Relaxed structures from a DFT study of interstitial N at the coincidence interface of B20 CoSi(001) with Ta-terminated WC-type TaN(0001)

They can include metastable forms and reference structures, such as a clean host or a free molecule. Learned potentials proposed many of the starting structures, and made any amorphous part.

A slab (Co80N64Si80Ta84, net moment 1.1 μB), relaxed in r2SCAN with the first 74 atoms held:
308
Lattice="8.7644 0 0 -4.3822 17.5288 0 0 0 33.45" pbc="T T F"
N 7.292 2.448 13.733
N 1.429 2.474 13.706
N 4.379 2.505 13.719
N -0.018 4.941 13.67
N 2.913 4.954 13.697
N 5.825 4.983 13.695
N -1.473 7.415 13.727
N 1.437 7.44 13.696
N 0.001 9.927 13.716
N 5.828 0.007 13.765
N 4.38 7.473 13.751
N 2.921 9.933 13.775
N 5.842 9.959 13.778
N -1.463 12.439 13.833
N 1.44 12.474 13.785
N 0.008 15.025 13.794
N -1.473 17.503 13.765
N 4.363 17.49 13.776
N 4.381 12.469 13.867
N -2.93 14.991 13.857
N 2.909 14.967 13.851
Ta 2.89 1.722 15.095
Ta 7.297 4.138 15.067
Ta 2.886 6.648 15.109
Ta -1.422 9.074 15.103
Ta 0.023 1.628 15.238
Ta 1.437 4.118 15.25
Ta 4.364 4.226 15.189
Ta 0.008 6.552 15.202
Ta 2.894 11.606 15.223
Ta -1.439 14.159 15.224
Ta -0.01 16.723 15.237
Ta 2.881 16.682 15.194
Ta 5.803 1.726 15.277
Ta 5.821 6.644 15.283
Ta 1.441 9.048 15.258
Ta 4.381 9.159 15.267
Ta 0.008 11.543 15.253
Ta 1.414 14.095 15.29
Ta 5.857 11.592 15.386
Ta 4.412 14.145 15.418
Ta -2.922 16.674 15.365
Co 3.571 2.941 17.19
Co 7.95 3.071 17.195
Co 3.635 7.631 17.232
Co -0.873 7.708 17.216
Si 7.155 0.812 17.318
Si 2.756 5.24 17.264
Si 7.116 5.425 17.272
Si 2.671 0.666 17.35
Si 2.774 9.882 17.358
Si -1.777 9.964 17.398
Co 3.743 12.031 17.443
Co -0.918 12.128 17.419
Co -0.904 16.055 17.429
Co 3.705 16.214 17.409
Si 2.769 14.113 17.507
Si 1.381 12.011 17.594
Si -1.949 14.087 17.613
Si 1.373 16.198 17.593
Si 1.377 7.549 17.685
Si 1.378 2.992 17.815
Si 5.741 3.105 17.772
Co 0.522 5.383 17.993
Co 4.878 5.384 18.036
Si 5.742 7.591 17.963
Co 0.504 9.844 18.002
Co 4.888 0.867 18.053
Co 0.491 0.895 18.177
Co 0.541 14.1 18.211
Si -3.023 16.18 18.212
Co 4.858 9.792 18.264
Si 5.747 11.91 18.281
Co 4.791 14.097 18.467
Ta -0.011 1.605 6.521
Ta 2.911 1.606 6.519
Ta 5.832 1.606 6.52
Ta 1.45 4.12 6.5
Ta 4.372 4.12 6.501
Ta 7.293 4.12 6.5
Ta -0.01 6.638 6.503
Ta 2.912 6.638 6.505
Ta 5.832 6.638 6.506
Ta 1.452 9.15 6.526
Ta -1.471 9.15 6.527
Ta 4.373 9.15 6.531
Ta -0.01 16.633 6.549
Ta -0.009 11.65 6.553
Ta 2.914 11.65 6.557
Ta 5.833 11.65 6.559
Ta -1.471 14.141 6.567
Ta 1.452 14.141 6.565
Ta 4.373 14.141 6.571
Ta -2.932 16.632 6.553
Ta 2.912 16.632 6.551
N 1.449 2.449 7.983
N 4.372 2.449 7.983
N 7.293 2.448 7.983
N -0.011 4.961 7.968
N 2.911 4.962 7.969
N 5.832 4.962 7.97
N -1.471 7.473 7.981
N 1.451 7.473 7.98
N 4.373 7.474 7.984
N -0.009 9.979 8.008
N 2.914 9.98 8.012
N 5.833 9.98 8.014
N -1.471 12.477 8.037
N 1.453 12.477 8.035
N 4.374 12.478 8.041
N -2.932 14.971 8.042
N -0.01 14.971 8.037
N 2.914 14.971 8.04
N -1.472 17.47 8.013
N 1.451 17.47 8.013
N 4.372 17.469 8.015
Ta -0.011 1.618 9.41
Ta 2.91 1.619 9.406
Ta 5.832 1.619 9.409
Ta 1.45 4.126 9.386
Ta 4.371 4.127 9.386
Ta 7.293 4.126 9.384
Ta -0.01 6.635 9.389
Ta 2.912 6.636 9.391
Ta 5.832 6.636 9.394
Ta -1.47 9.142 9.415
Ta 1.452 9.142 9.416
Ta 4.373 9.143 9.423
Ta -0.009 11.644 9.446
Ta -2.932 16.642 9.449
Ta -0.01 16.644 9.441
Ta 2.912 16.643 9.445
Ta 2.914 11.645 9.453
Ta 5.834 11.645 9.458
Ta -1.471 14.144 9.464
Ta 1.452 14.144 9.46
Ta 4.374 14.143 9.473
N 7.291 2.449 10.849
N 1.445 2.458 10.848
N 4.374 2.459 10.848
N -0.008 4.959 10.83
N 2.909 4.96 10.833
N 5.829 4.967 10.833
N -1.474 7.462 10.847
N 1.449 7.468 10.844
N 4.375 7.471 10.854
N -0.005 9.97 10.873
N 2.915 9.971 10.885
N 5.831 9.977 10.888
N -1.473 12.474 10.918
N 1.453 12.477 10.909
N 4.378 12.478 10.93
N -2.933 14.976 10.931
N -0.009 14.978 10.913
N 2.916 14.972 10.923
N -1.475 17.475 10.885
N 1.45 17.483 10.885
N 4.374 17.475 10.892
Ta -0.015 1.62 12.31
Ta 2.909 1.627 12.287
Ta 5.83 1.63 12.315
Ta 1.448 4.129 12.283
Ta 4.371 4.137 12.278
Ta 7.288 4.126 12.259
Ta -0.012 6.624 12.279
Ta 2.912 6.63 12.274
Ta 5.829 6.634 12.3
Ta -1.472 9.127 12.297
Ta 1.456 9.131 12.315
Ta 4.377 9.137 12.333
Ta -0.007 11.636 12.345
Ta 2.91 16.648 12.345
Ta -0.01 16.66 12.341
Ta 2.917 11.637 12.357
Ta 5.835 11.64 12.387
Ta -1.467 14.144 12.375
Ta 1.453 14.145 12.37
Ta 4.375 14.142 12.411
Ta -2.934 16.648 12.371
Co 2.655 4.359 19.345
Co 7.029 4.381 19.319
Si 3.552 2.199 19.434
Si 7.911 2.228 19.429
Si 3.538 6.643 19.415
Si -0.826 6.66 19.398
Co -1.705 8.83 19.435
Co 2.614 8.782 19.386
Co 2.619 17.487 19.425
Si -0.795 11.049 19.541
Co -1.686 17.502 19.514
Si 3.515 11.03 19.584
Co 2.607 13.114 19.564
Si -0.813 15.349 19.623
Si 3.487 15.405 19.642
Co -1.706 13.158 19.667
Si 0.516 4.42 20.169
Si 4.904 4.432 20.189
Si 0.512 8.829 20.218
Si 0.509 0.045 20.332
Si 4.907 0.024 20.285
Co 1.409 2.177 20.316
Co 5.783 2.167 20.287
Co 1.399 6.559 20.289
Co 5.797 6.578 20.284
Si 4.909 8.815 20.314
Co 1.399 10.926 20.447
Si 0.52 13.181 20.386
Co 5.798 10.95 20.46
Si 4.898 13.183 20.499
Co -2.974 15.333 20.507
Co 1.391 15.305 20.478
Co 3.604 3.118 21.568
Co 7.962 3.12 21.555
Si 2.717 5.243 21.612
Si 7.095 5.25 21.605
Co -0.77 7.49 21.578
Co 3.585 7.48 21.587
Si 2.712 0.883 21.692
Si 7.077 0.881 21.68
Si -1.644 9.626 21.718
Si 2.716 9.604 21.72
Co -0.771 11.854 21.74
Co 3.564 11.854 21.739
Co -0.777 16.271 21.723
Co 3.565 16.283 21.715
Si -1.662 14.018 21.831
Si 2.701 14.008 21.806
Si 1.336 3.066 22.437
Si 5.726 3.066 22.44
Co 0.469 5.3 22.479
Co 4.857 5.298 22.49
Si 1.357 7.433 22.459
Si 5.736 7.432 22.463
Co 0.459 0.929 22.553
Co 4.853 0.931 22.551
Co 0.472 9.681 22.596
Co 4.853 9.663 22.586
Si 1.347 11.807 22.601
Si 5.735 11.803 22.612
Si -3.06 16.223 22.57
Si 1.334 16.22 22.572
Co 0.479 14.058 22.668
Co 4.837 14.051 22.669
Co 2.648 0.01 23.847
Co 2.653 4.366 23.766
Co 7.038 4.371 23.768
Co -1.711 8.733 23.834
Co 7.028 0.011 23.863
Si 3.542 2.249 23.867
Si 7.92 2.248 23.868
Si -0.829 6.594 23.862
Si 3.553 6.595 23.859
Co 2.659 8.732 23.853
Co -1.71 13.13 23.94
Co 2.645 13.124 23.941
Si -0.81 10.994 24.033
Si 3.554 10.966 23.992
Si -0.849 15.388 23.966
Si 3.53 15.393 23.971
Si 0.512 0.077 24.735
Si 4.895 0.083 24.728
Co 1.408 2.214 24.693
Co 5.79 2.218 24.698
Si 0.529 4.425 24.662
Si 4.915 4.432 24.665
Co 1.418 6.553 24.681
Co 5.801 6.567 24.69
Si 0.535 8.768 24.71
Si 4.94 8.796 24.728
Co 1.408 10.956 24.836
Co 5.81 10.963 24.82
Si 0.527 13.192 24.805
Si 4.915 13.185 24.798
Co -2.995 15.379 24.772
Co 1.401 15.365 24.788
Co 3.552 3.147 25.963
Co 7.932 3.145 25.966
Co -0.828 7.464 25.982
Co 3.583 7.469 25.977
Co -0.844 16.32 26.033
Co 3.575 11.874 26.115
Co 3.537 16.313 26.054
Si 2.679 5.267 26.242
Si 7.06 5.266 26.243
Si 2.667 0.937 26.275
Si 7.052 0.94 26.275
Si 2.709 9.545 26.276
Si -1.683 9.614 26.295
Co -0.728 11.945 26.268
Si -1.732 14.114 26.265
Si 2.677 14.064 26.299
Co 0.482 0.986 26.847
Co 4.863 0.994 26.844
Co 0.492 5.305 26.809
Co 4.875 5.325 26.811
Co 0.507 9.582 26.829
Si 1.315 3.135 26.855
Si 5.695 3.144 26.86
Si 1.331 7.428 26.866
Si 5.715 7.471 26.881
Co 4.902 9.684 26.881
Co 4.872 14.128 26.911
Co 0.448 14.171 26.926
Si -3.077 16.317 26.927
Si 1.304 16.337 26.919
Si 5.724 11.898 26.974
Si 1.559 11.57 27.089
N 0.442 12.634 27.814

A slab (Co80N64Si80Ta84, net moment 0.7 μB), relaxed in r2SCAN with the first 74 atoms held:
308
Lattice="8.7644 0 0 -4.3822 17.5288 0 0 0 33.45" pbc="T T F"
N 7.292 2.448 13.733
N 1.429 2.474 13.706
N 4.379 2.505 13.719
N -0.018 4.941 13.67
N 2.913 4.954 13.697
N 5.825 4.983 13.695
N -1.473 7.415 13.727
N 1.437 7.44 13.696
N 0.001 9.927 13.716
N 5.828 0.007 13.765
N 4.38 7.473 13.751
N 2.921 9.933 13.775
N 5.842 9.959 13.778
N -1.463 12.439 13.833
N 1.44 12.474 13.785
N 0.008 15.025 13.794
N -1.473 17.503 13.765
N 4.363 17.49 13.776
N 4.381 12.469 13.867
N -2.93 14.991 13.857
N 2.909 14.967 13.851
Ta 2.89 1.722 15.095
Ta 7.297 4.138 15.067
Ta 2.886 6.648 15.109
Ta -1.422 9.074 15.103
Ta 0.023 1.628 15.238
Ta 1.437 4.118 15.25
Ta 4.364 4.226 15.189
Ta 0.008 6.552 15.202
Ta 2.894 11.606 15.223
Ta -1.439 14.159 15.224
Ta -0.01 16.723 15.237
Ta 2.881 16.682 15.194
Ta 5.803 1.726 15.277
Ta 5.821 6.644 15.283
Ta 1.441 9.048 15.258
Ta 4.381 9.159 15.267
Ta 0.008 11.543 15.253
Ta 1.414 14.095 15.29
Ta 5.857 11.592 15.386
Ta 4.412 14.145 15.418
Ta -2.922 16.674 15.365
Co 3.571 2.941 17.19
Co 7.95 3.071 17.195
Co 3.635 7.631 17.232
Co -0.873 7.708 17.216
Si 7.155 0.812 17.318
Si 2.756 5.24 17.264
Si 7.116 5.425 17.272
Si 2.671 0.666 17.35
Si 2.774 9.882 17.358
Si -1.777 9.964 17.398
Co 3.743 12.031 17.443
Co -0.918 12.128 17.419
Co -0.904 16.055 17.429
Co 3.705 16.214 17.409
Si 2.769 14.113 17.507
Si 1.381 12.011 17.594
Si -1.949 14.087 17.613
Si 1.373 16.198 17.593
Si 1.377 7.549 17.685
Si 1.378 2.992 17.815
Si 5.741 3.105 17.772
Co 0.522 5.383 17.993
Co 4.878 5.384 18.036
Si 5.742 7.591 17.963
Co 0.504 9.844 18.002
Co 4.888 0.867 18.053
Co 0.491 0.895 18.177
Co 0.541 14.1 18.211
Si -3.023 16.18 18.212
Co 4.858 9.792 18.264
Si 5.747 11.91 18.281
Co 4.791 14.097 18.467
Ta -0.01 1.605 6.521
Ta 2.911 1.606 6.519
Ta 5.832 1.606 6.52
Ta 1.45 4.12 6.5
Ta 4.372 4.12 6.501
Ta 7.293 4.12 6.5
Ta -0.01 6.638 6.503
Ta 2.912 6.638 6.504
Ta 5.832 6.638 6.506
Ta 1.452 9.15 6.526
Ta -1.471 9.15 6.527
Ta 4.373 9.15 6.531
Ta -0.01 16.633 6.549
Ta -0.009 11.65 6.553
Ta 2.914 11.65 6.557
Ta 5.833 11.65 6.56
Ta -1.471 14.141 6.567
Ta 1.452 14.141 6.565
Ta 4.373 14.141 6.571
Ta -2.932 16.632 6.553
Ta 2.912 16.632 6.551
N 1.449 2.449 7.983
N 4.372 2.449 7.983
N 7.293 2.448 7.983
N -0.011 4.961 7.968
N 2.911 4.962 7.969
N 5.832 4.962 7.97
N -1.471 7.473 7.981
N 1.451 7.473 7.981
N 4.373 7.474 7.984
N -0.009 9.979 8.008
N 2.914 9.98 8.012
N 5.833 9.98 8.014
N -1.471 12.477 8.037
N 1.453 12.477 8.035
N 4.374 12.478 8.042
N -2.932 14.971 8.042
N -0.01 14.971 8.037
N 2.914 14.971 8.04
N -1.472 17.47 8.013
N 1.451 17.47 8.013
N 4.372 17.469 8.015
Ta -0.011 1.618 9.41
Ta 2.91 1.619 9.406
Ta 5.832 1.619 9.409
Ta 1.45 4.126 9.386
Ta 4.371 4.127 9.386
Ta 7.293 4.126 9.384
Ta -0.01 6.635 9.389
Ta 2.912 6.636 9.391
Ta 5.832 6.636 9.394
Ta -1.47 9.142 9.415
Ta 1.452 9.142 9.415
Ta 4.373 9.143 9.423
Ta -0.009 11.644 9.446
Ta -2.932 16.642 9.449
Ta -0.01 16.644 9.44
Ta 2.912 16.643 9.445
Ta 2.914 11.645 9.453
Ta 5.834 11.645 9.458
Ta -1.471 14.144 9.464
Ta 1.452 14.144 9.46
Ta 4.374 14.143 9.473
N 7.291 2.449 10.849
N 1.445 2.458 10.848
N 4.374 2.459 10.848
N -0.008 4.959 10.83
N 2.909 4.96 10.833
N 5.829 4.967 10.833
N -1.474 7.462 10.847
N 1.449 7.468 10.844
N 4.375 7.471 10.854
N -0.005 9.97 10.874
N 2.915 9.971 10.885
N 5.831 9.977 10.888
N -1.473 12.474 10.918
N 1.454 12.477 10.909
N 4.378 12.478 10.93
N -2.933 14.976 10.931
N -0.009 14.978 10.913
N 2.916 14.972 10.923
N -1.475 17.475 10.885
N 1.45 17.483 10.885
N 4.374 17.475 10.892
Ta -0.015 1.62 12.31
Ta 2.909 1.627 12.287
Ta 5.83 1.63 12.315
Ta 1.448 4.129 12.283
Ta 4.371 4.137 12.278
Ta 7.288 4.126 12.26
Ta -0.012 6.624 12.279
Ta 2.912 6.63 12.274
Ta 5.829 6.634 12.3
Ta -1.472 9.127 12.297
Ta 1.456 9.131 12.315
Ta 4.377 9.137 12.333
Ta -0.007 11.636 12.345
Ta 2.91 16.648 12.345
Ta -0.01 16.66 12.341
Ta 2.917 11.637 12.357
Ta 5.835 11.64 12.387
Ta -1.467 14.144 12.376
Ta 1.453 14.145 12.37
Ta 4.375 14.142 12.411
Ta -2.934 16.648 12.371
Co 2.656 4.356 19.347
Co 7.029 4.379 19.32
Si 3.555 2.197 19.436
Si 7.912 2.226 19.432
Si 3.536 6.64 19.415
Si -0.828 6.657 19.397
Co -1.708 8.827 19.432
Co 2.613 8.78 19.385
Co 2.623 17.489 19.429
Si -0.799 11.049 19.536
Co -1.682 17.5 19.517
Si 3.513 11.031 19.58
Co 2.608 13.117 19.561
Si -0.809 15.351 19.626
Si 3.489 15.407 19.645
Co -1.705 13.162 19.666
Si 0.516 4.418 20.171
Si 4.903 4.428 20.19
Si 0.511 8.825 20.214
Si 0.512 0.043 20.337
Si 4.911 0.022 20.291
Co 1.413 2.173 20.325
Co 5.785 2.163 20.295
Co 1.397 6.556 20.291
Co 5.794 6.573 20.283
Si 4.906 8.812 20.311
Co 1.396 10.925 20.436
Si 0.523 13.185 20.381
Co 5.795 10.949 20.452
Si 4.898 13.188 20.496
Co -2.971 15.338 20.51
Co 1.394 15.305 20.486
Co 3.61 3.116 21.576
Co 7.966 3.12 21.561
Si 2.716 5.242 21.613
Si 7.094 5.247 21.607
Co -0.774 7.485 21.576
Co 3.585 7.479 21.587
Si 2.721 0.879 21.698
Si 7.084 0.878 21.69
Si -1.65 9.621 21.702
Si 2.714 9.604 21.714
Co -0.767 11.859 21.728
Co 3.566 11.852 21.727
Co -0.763 16.265 21.736
Co 3.574 16.279 21.729
Si -1.655 14.024 21.828
Si 2.709 14.011 21.8
Si 1.339 3.066 22.443
Si 5.73 3.063 22.449
Co 0.468 5.3 22.484
Co 4.851 5.294 22.497
Si 1.353 7.43 22.458
Si 5.727 7.421 22.459
Co 0.463 0.927 22.562
Co 4.865 0.926 22.562
Co 0.469 9.667 22.575
Co 4.851 9.666 22.59
Si 1.347 11.8 22.583
Si 5.725 11.807 22.593
Si -3.05 16.216 22.587
Si 1.349 16.207 22.594
Co 0.486 14.066 22.694
Co 4.842 14.055 22.666
Co 2.666 0.013 23.846
Co 2.658 4.369 23.768
Co 7.038 4.372 23.773
Co -1.735 8.72 23.812
Co 2.651 8.732 23.842
Co 7.029 0.005 23.874
Si 3.55 2.247 23.875
Si 7.926 2.249 23.878
Si -0.834 6.595 23.864
Si 3.548 6.603 23.87
Co -1.732 13.115 23.921
Co 2.64 13.121 23.904
Si -0.84 10.966 23.953
Si 3.546 10.98 23.996
Si -0.829 15.386 23.994
Si 3.535 15.373 24.006
Si 0.543 0.083 24.732
Si 4.9 0.074 24.738
Co 1.419 2.226 24.695
Co 5.797 2.21 24.715
Si 0.532 4.436 24.667
Si 4.917 4.434 24.672
Co 1.413 6.569 24.689
Co 5.792 6.573 24.695
Si 0.53 8.782 24.716
Si 4.912 8.793 24.729
Co 1.411 10.936 24.785
Co 5.787 10.938 24.774
Si 0.542 13.158 24.815
Si 4.895 13.193 24.805
Co -2.958 15.364 24.788
Co 1.43 15.314 24.882
Co 3.559 3.154 25.968
Co 7.937 3.158 25.971
Co -0.841 7.49 25.977
Co 3.55 7.498 25.991
Co 3.597 16.358 26.032
Co -0.854 11.844 26.053
Co 3.507 11.951 26.135
Co -0.802 16.312 26.052
Si 2.676 5.281 26.246
Si 7.057 5.279 26.244
Si 2.69 0.929 26.271
Si 7.072 0.95 26.307
Si -1.724 9.613 26.299
Si 2.664 9.637 26.325
Si -1.692 14.025 26.267
Si 2.705 14.194 26.721
Co 0.507 1.007 26.841
Co 0.488 5.333 26.808
Co 4.871 5.335 26.816
Co 4.875 1.001 26.875
Si 1.321 3.157 26.857
Si 5.702 3.154 26.87
Si 1.309 7.477 26.873
Si 5.688 7.486 26.884
Co 0.464 9.653 26.853
Co 4.857 9.693 26.881
Si 5.678 11.871 26.943
Co 4.929 14.136 26.911
Si -3.027 16.336 26.918
Si 1.282 11.803 26.95
Co 0.405 13.977 26.953
Si 1.332 16.385 27.009
N 1.664 14.954 27.959
